Relaxed structures: FrBiBr6

Biaxial strain was applied to FrBiBr6 in the (11-20) plane. Positive strain is tensile. Indices refer to the conventional cell of the ordered crystal (R-3). The atoms and the rest of the lattice relaxed, so that the only stress is the imposed one.

FrBiBr6 (R-3), relaxed in HSE06 (our DFT code):
{"group": "R-3", "cell": {"a": 10.839, "c": 9.593}, "sites": [["Bi", "3b", 0, 0, 0.5], ["Br", "18f", 0.0555, 0.8344, 0.6628], ["Fr", "3a", 0, 0, 0]]}

FrBiBr6 (R-3), relaxed in PBEsol (our DFT code):
{"group": "R-3", "cell": {"a": 10.433, "c": 8.981}, "sites": [["Bi", "3b", 0, 0, 0.5], ["Br", "18f", 0.0908, 0.5699, 0.3463], ["Fr", "3a", 0, 0, 0]]}

FrBiBr6 (R-3), relaxed in r2SCAN+rVV10 (our DFT code):
{"group": "R-3", "cell": {"a": 10.196, "c": 9.349}, "sites": [["Bi", "3b", 0, 0, 0.5], ["Br", "18f", 0.0546, 0.8194, 0.6693], ["Fr", "3a", 0, 0, 0]]}

FrBiBr6 (R-3), relaxed in mBEEF (VASP):
{"group": "R-3", "cell": {"a": 10.687, "c": 9.673}, "sites": [["Bi", "3b", 0, 0, 0.5], ["Br", "18f", 0.057, 0.8311, 0.6627], ["Fr", "3a", 0, 0, 0]]}

FrBiBr6 (R-3), relaxed in PBE0-1/3+SOC (our DFT code):
{"group": "R-3", "cell": {"a": 10.797, "c": 9.573}, "sites": [["Bi", "3b", 0, 0, 0.5], ["Br", "18f", 0.0544, 0.8338, 0.6623], ["Fr", "3a", 0, 0, 0]]}

FrBiBr6 (R-3), +0.75% biaxial strain in the (11-20) plane, relaxed in HSE06 (our DFT code):
{"group": "P-1", "cell": {"a": 7.01, "b": 7.012, "c": 7.079, "alpha": 101.1, "beta": 100.87, "gamma": 99.96}, "sites": [["Bi", "1h", 0.5, 0.5, 0.5], ["Br", "2i", 0.1735, 0.2849, 0.5586], ["Br", "2i", 0.2811, 0.5594, 0.174], ["Br", "2i", 0.4396, 0.8296, 0.7173], ["Fr", "1a", 0, 0, 0]]}

FrBiBr6 (R-3), +0.75% biaxial strain in the (11-20) plane, relaxed in PBEsol (our DFT code):
{"group": "P-1", "cell": {"a": 6.718, "b": 6.726, "c": 6.779, "alpha": 101.77, "beta": 101.86, "gamma": 100.91}, "sites": [["Bi", "1h", 0.5, 0.5, 0.5], ["Br", "2i", 0.1769, 0.226, 0.562], ["Br", "2i", 0.2224, 0.563, 0.1761], ["Br", "2i", 0.4361, 0.8251, 0.7754], ["Fr", "1a", 0, 0, 0]]}

FrBiBr6 (R-3), +0.75% biaxial strain in the (11-20) plane, relaxed in r2SCAN (our DFT code):
{"group": "P-1", "cell": {"a": 6.811, "b": 6.815, "c": 6.871, "alpha": 100.27, "beta": 100.11, "gamma": 99.28}, "sites": [["Bi", "1h", 0.5, 0.5, 0.5], ["Br", "2i", 0.1611, 0.2806, 0.5648], ["Br", "2i", 0.2765, 0.5649, 0.1614], ["Br", "2i", 0.434, 0.8418, 0.721], ["Fr", "1a", 0, 0, 0]]}

FrBiBr6 (R-3), +0.75% biaxial strain in the (11-20) plane, relaxed in r2SCAN+rVV10 (our DFT code):
{"group": "P-1", "cell": {"a": 6.66, "b": 6.662, "c": 6.711, "alpha": 99.89, "beta": 100.02, "gamma": 99.15}, "sites": [["Bi", "1h", 0.5, 0.5, 0.5], ["Br", "2i", 0.1493, 0.5673, 0.2779], ["Br", "2i", 0.2791, 0.1522, 0.5666], ["Br", "2i", 0.4341, 0.7242, 0.8481], ["Fr", "1a", 0, 0, 0]]}

FrBiBr6 (R-3), +0.75% biaxial strain in the (11-20) plane, relaxed in mBEEF (VASP):
{"group": "P-1", "cell": {"a": 6.952, "b": 6.958, "c": 7.013, "alpha": 100.24, "beta": 100.44, "gamma": 99.45}, "sites": [["Bi", "1h", 0.5, 0.5, 0.5], ["Br", "2i", 0.1675, 0.5649, 0.2812], ["Br", "2i", 0.2828, 0.1706, 0.5635], ["Br", "2i", 0.4361, 0.7203, 0.8294], ["Fr", "1a", 0, 0, 0]]}

FrBiBr6 (R-3), +0.75% biaxial strain in the (11-20) plane, relaxed in PBE0-1/3+SOC (our DFT code):
{"group": "P-1", "cell": {"a": 6.992, "b": 6.995, "c": 7.056, "alpha": 101.03, "beta": 100.81, "gamma": 99.97}, "sites": [["Bi", "1h", 0.5, 0.5, 0.5], ["Br", "2i", 0.1734, 0.2864, 0.5585], ["Br", "2i", 0.2828, 0.5591, 0.1737], ["Br", "2i", 0.4397, 0.8296, 0.7153], ["Fr", "1a", 0, 0, 0]]}

FrBiBr6 (R-3), +1.5% biaxial strain in the (11-20) plane, relaxed in HSE06 (our DFT code) (doubtful: two programs disagree under PBEsol):
{"group": "P-1", "cell": {"a": 7.012, "b": 7.013, "c": 7.132, "alpha": 101.36, "beta": 100.77, "gamma": 99.25}, "sites": [["Bi", "1h", 0.5, 0.5, 0.5], ["Br", "2i", 0.1749, 0.2887, 0.5588], ["Br", "2i", 0.2814, 0.5602, 0.1765], ["Br", "2i", 0.4391, 0.831, 0.7164], ["Fr", "1a", 0, 0, 0]]}

FrBiBr6 (R-3), +1.5% biaxial strain in the (11-20) plane, relaxed in PBEsol (our DFT code) (doubtful: two programs disagree under PBEsol):
{"group": "P-1", "cell": {"a": 6.71, "b": 6.727, "c": 6.83, "alpha": 101.86, "beta": 101.96, "gamma": 100.16}, "sites": [["Bi", "1h", 0.5, 0.5, 0.5], ["Br", "2i", 0.1789, 0.2287, 0.5615], ["Br", "2i", 0.222, 0.5631, 0.1774], ["Br", "2i", 0.4354, 0.8251, 0.774], ["Fr", "1a", 0, 0, 0]]}

FrBiBr6 (R-3), +1.5% biaxial strain in the (11-20) plane, relaxed in r2SCAN (our DFT code) (doubtful: two programs disagree under PBEsol):
{"group": "P-1", "cell": {"a": 6.806, "b": 6.818, "c": 6.922, "alpha": 100.34, "beta": 100.2, "gamma": 98.54}, "sites": [["Bi", "1h", 0.5, 0.5, 0.5], ["Br", "2i", 0.1631, 0.2839, 0.5656], ["Br", "2i", 0.2756, 0.5645, 0.1629], ["Br", "2i", 0.4323, 0.8425, 0.7185], ["Fr", "1a", 0, 0, 0]]}

FrBiBr6 (R-3), +1.5% biaxial strain in the (11-20) plane, relaxed in r2SCAN+rVV10 (our DFT code):
{"group": "P-1", "cell": {"a": 6.663, "b": 6.664, "c": 6.761, "alpha": 99.79, "beta": 100.26, "gamma": 98.45}, "sites": [["Bi", "1h", 0.5, 0.5, 0.5], ["Br", "2i", 0.1481, 0.5681, 0.2794], ["Br", "2i", 0.2825, 0.1545, 0.5683], ["Br", "2i", 0.4348, 0.7246, 0.8458], ["Fr", "1a", 0, 0, 0]]}

FrBiBr6 (R-3), +1.5% biaxial strain in the (11-20) plane, relaxed in mBEEF (VASP):
{"group": "P-1", "cell": {"a": 6.945, "b": 6.953, "c": 7.065, "alpha": 100.2, "beta": 100.66, "gamma": 98.64}, "sites": [["Bi", "1h", 0.5, 0.5, 0.5], ["Br", "2i", 0.1661, 0.5662, 0.2822], ["Br", "2i", 0.2862, 0.1725, 0.5642], ["Br", "2i", 0.4354, 0.7207, 0.8271], ["Fr", "1a", 0, 0, 0]]}

FrBiBr6 (R-3), +1.5% biaxial strain in the (11-20) plane, relaxed in PBE0-1/3+SOC (our DFT code):
{"group": "P-1", "cell": {"a": 6.988, "b": 6.996, "c": 7.109, "alpha": 101.26, "beta": 100.76, "gamma": 99.23}, "sites": [["Bi", "1h", 0.5, 0.5, 0.5], ["Br", "2i", 0.1751, 0.2895, 0.5588], ["Br", "2i", 0.2826, 0.5593, 0.176], ["Br", "2i", 0.4384, 0.8306, 0.7143], ["Fr", "1a", 0, 0, 0]]}

FrBiBr6 (R-3), +2.25% biaxial strain in the (11-20) plane, relaxed in HSE06 (our DFT code) (doubtful: two programs disagree under PBEsol):
{"group": "P-1", "cell": {"a": 6.987, "b": 7.019, "c": 7.185, "alpha": 100.75, "beta": 101.58, "gamma": 98.4}, "sites": [["Bi", "1h", 0.5, 0.5, 0.5], ["Br", "2i", 0.1776, 0.2897, 0.5589], ["Br", "2i", 0.2765, 0.5582, 0.1751], ["Br", "2i", 0.4342, 0.8292, 0.7093], ["Fr", "1a", 0, 0, 0]]}

FrBiBr6 (R-3), +2.25% biaxial strain in the (11-20) plane, relaxed in PBEsol (our DFT code) (doubtful: two programs disagree under PBEsol):
{"group": "P-1", "cell": {"a": 6.694, "b": 6.731, "c": 6.88, "alpha": 101.87, "beta": 102.15, "gamma": 99.36}, "sites": [["Bi", "1h", 0.5, 0.5, 0.5], ["Br", "2i", 0.1805, 0.2327, 0.5609], ["Br", "2i", 0.2206, 0.563, 0.1784], ["Br", "2i", 0.4339, 0.8252, 0.7718], ["Fr", "1a", 0, 0, 0]]}

FrBiBr6 (R-3), +2.25% biaxial strain in the (11-20) plane, relaxed in r2SCAN (our DFT code) (doubtful: two programs disagree under PBEsol):
{"group": "P-1", "cell": {"a": 6.791, "b": 6.83, "c": 6.973, "alpha": 100.09, "beta": 100.61, "gamma": 97.79}, "sites": [["Bi", "1h", 0.5, 0.5, 0.5], ["Br", "2i", 0.1652, 0.2861, 0.5659], ["Br", "2i", 0.2729, 0.5628, 0.1628], ["Br", "2i", 0.4286, 0.842, 0.7129], ["Fr", "1a", 0, 0, 0]]}

FrBiBr6 (R-3), +2.25% biaxial strain in the (11-20) plane, relaxed in r2SCAN+rVV10 (our DFT code):
{"group": "P-1", "cell": {"a": 6.652, "b": 6.67, "c": 6.811, "alpha": 100.05, "beta": 100.16, "gamma": 97.69}, "sites": [["Bi", "1h", 0.5, 0.5, 0.5], ["Br", "2i", 0.1567, 0.2841, 0.5686], ["Br", "2i", 0.2731, 0.5634, 0.1542], ["Br", "2i", 0.4279, 0.8513, 0.7154], ["Fr", "1a", 0, 0, 0]]}

FrBiBr6 (R-3), +2.25% biaxial strain in the (11-20) plane, relaxed in mBEEF (VASP):
{"group": "P-1", "cell": {"a": 6.94, "b": 6.949, "c": 7.118, "alpha": 100.41, "beta": 100.62, "gamma": 97.84}, "sites": [["Bi", "1h", 0.5, 0.5, 0.5], ["Br", "2i", 0.175, 0.2877, 0.5644], ["Br", "2i", 0.2769, 0.5632, 0.1727], ["Br", "2i", 0.4302, 0.8333, 0.7131], ["Fr", "1a", 0, 0, 0]]}

FrBiBr6 (R-3), +2.25% biaxial strain in the (11-20) plane, relaxed in PBE0-1/3+SOC (our DFT code):
{"group": "P-1", "cell": {"a": 6.98, "b": 6.996, "c": 7.161, "alpha": 100.74, "beta": 101.46, "gamma": 98.45}, "sites": [["Bi", "1h", 0.5, 0.5, 0.5], ["Br", "2i", 0.1777, 0.2906, 0.5584], ["Br", "2i", 0.2791, 0.5586, 0.1754], ["Br", "2i", 0.4348, 0.8291, 0.7087], ["Fr", "1a", 0, 0, 0]]}

FrBiBr6 (R-3), +2.25% biaxial strain in the (11-20) plane, other dimensions held, relaxed in HSE06 (our DFT code):
{"group": "P-1", "cell": {"a": 7.091, "b": 7.091, "c": 7.185, "alpha": 101.02, "beta": 101.02, "gamma": 99.62}, "sites": [["Bi", "1h", 0.5, 0.5, 0.5], ["Br", "2i", 0.1771, 0.2893, 0.5568], ["Br", "2i", 0.2835, 0.5617, 0.1792], ["Br", "2i", 0.4415, 0.8262, 0.7154], ["Fr", "1a", 0, 0, 0]]}

FrBiBr6 (R-3), +2.25% biaxial strain in the (11-20) plane, other dimensions held, relaxed in PBEsol (our DFT code):
{"group": "P-1", "cell": {"a": 6.79, "b": 6.79, "c": 6.88, "alpha": 101.87, "beta": 101.87, "gamma": 100.46}, "sites": [["Bi", "1h", 0.5, 0.5, 0.5], ["Br", "2i", 0.1835, 0.2291, 0.5614], ["Br", "2i", 0.2235, 0.5631, 0.1823], ["Br", "2i", 0.4366, 0.8212, 0.7735], ["Fr", "1a", 0, 0, 0]]}

FrBiBr6 (R-3), +2.25% biaxial strain in the (11-20) plane, other dimensions held, relaxed in r2SCAN (our DFT code):
{"group": "P-1", "cell": {"a": 6.884, "b": 6.884, "c": 6.973, "alpha": 100.24, "beta": 100.24, "gamma": 98.85}, "sites": [["Bi", "1h", 0.5, 0.5, 0.5], ["Br", "2i", 0.1664, 0.284, 0.565], ["Br", "2i", 0.277, 0.5643, 0.1661], ["Br", "2i", 0.4337, 0.8384, 0.7178], ["Fr", "1a", 0, 0, 0]]}

FrBiBr6 (R-3), +2.25% biaxial strain in the (11-20) plane, other dimensions held, relaxed in r2SCAN+rVV10 (our DFT code):
{"group": "P-1", "cell": {"a": 6.724, "b": 6.724, "c": 6.811, "alpha": 100.01, "beta": 100.01, "gamma": 98.62}, "sites": [["Bi", "1h", 0.5, 0.5, 0.5], ["Br", "2i", 0.1577, 0.2817, 0.5671], ["Br", "2i", 0.2754, 0.5649, 0.1566], ["Br", "2i", 0.4312, 0.8472, 0.7189], ["Fr", "1a", 0, 0, 0]]}

FrBiBr6 (R-3), +2.25% biaxial strain in the (11-20) plane, other dimensions held, relaxed in mBEEF (VASP):
{"group": "P-1", "cell": {"a": 7.026, "b": 7.026, "c": 7.118, "alpha": 100.39, "beta": 100.39, "gamma": 99.0}, "sites": [["Bi", "1h", 0.5, 0.5, 0.5], ["Br", "2i", 0.1753, 0.2859, 0.5632], ["Br", "2i", 0.2803, 0.5635, 0.1748], ["Br", "2i", 0.4343, 0.829, 0.7157], ["Fr", "1a", 0, 0, 0]]}

FrBiBr6 (R-3), +2.25% biaxial strain in the (11-20) plane, other dimensions held, relaxed in PBE0-1/3+SOC (our DFT code):
{"group": "P-1", "cell": {"a": 7.068, "b": 7.068, "c": 7.161, "alpha": 100.97, "beta": 100.97, "gamma": 99.57}, "sites": [["Bi", "1h", 0.5, 0.5, 0.5], ["Br", "2i", 0.1775, 0.2901, 0.5571], ["Br", "2i", 0.2845, 0.5603, 0.1786], ["Br", "2i", 0.4406, 0.8261, 0.7132], ["Fr", "1a", 0, 0, 0]]}
